Relaxed structures: Im-3m W(110) on P-31m SrSb2O6(10-11)

11 cells of W(110) on 2 of SrSb2O6(10-11), with [1-13] along [1-210]; the film is strained by +0.9% and −5.0% in the plane and +1.7% along its normal. The learned potential PET-MAD placed the film on the substrate, for up to three pairs of terminations. DFT then relaxed up to 6 Å on each side of the interface, with the rest of the substrate held and the rest of the film rigid, and the same atoms of each slab alone.

The strained slab of Im-3m W(110) alone (W66), relaxed in r2SCAN+rVV10:
66
Lattice="5.2861 0 0 0 14.0786 0 0 0 25.6" pbc="T T F"
W 3.692 0.179 7.169
W 1.289 1.459 7.169
W 4.172 2.738 7.169
W 1.77 4.018 7.169
W 4.653 5.298 7.169
W 2.25 6.578 7.169
W 5.133 7.858 7.169
W 2.73 9.138 7.169
W 0.327 10.418 7.169
W 3.211 11.698 7.169
W 0.808 12.977 7.169
W 5.132 0.818 9.381
W 2.729 2.098 9.381
W 0.326 3.378 9.38
W 3.21 4.658 9.38
W 0.807 5.938 9.38
W 3.69 7.217 9.38
W 1.288 8.497 9.38
W 4.171 9.777 9.38
W 1.768 11.057 9.38
W 4.651 12.337 9.381
W 2.249 13.617 9.38
W 3.69 0.178 11.666
W 1.287 1.458 11.666
W 4.17 2.738 11.666
W 1.768 4.018 11.666
W 4.651 5.297 11.666
W 2.248 6.577 11.666
W 5.131 7.857 11.666
W 2.729 9.137 11.666
W 0.326 10.417 11.666
W 3.209 11.697 11.666
W 0.806 12.977 11.666
W 5.131 0.818 13.937
W 2.728 2.098 13.937
W 0.326 3.378 13.937
W 3.209 4.658 13.937
W 0.806 5.937 13.937
W 3.689 7.217 13.937
W 1.287 8.497 13.937
W 4.17 9.777 13.937
W 1.767 11.057 13.937
W 4.651 12.337 13.937
W 2.248 13.617 13.937
W 3.693 0.178 16.198
W 1.29 1.458 16.198
W 4.174 2.738 16.198
W 1.771 4.018 16.198
W 4.654 5.298 16.198
W 2.252 6.578 16.198
W 5.135 7.858 16.198
W 2.732 9.138 16.198
W 0.329 10.417 16.198
W 3.213 11.697 16.198
W 0.81 12.977 16.198
W 5.14 0.818 18.388
W 2.737 2.098 18.388
W 0.334 3.378 18.388
W 3.217 4.658 18.388
W 0.815 5.937 18.388
W 3.698 7.217 18.388
W 1.295 8.497 18.388
W 4.178 9.777 18.388
W 1.776 11.057 18.388
W 4.659 12.337 18.388
W 2.256 13.617 18.388
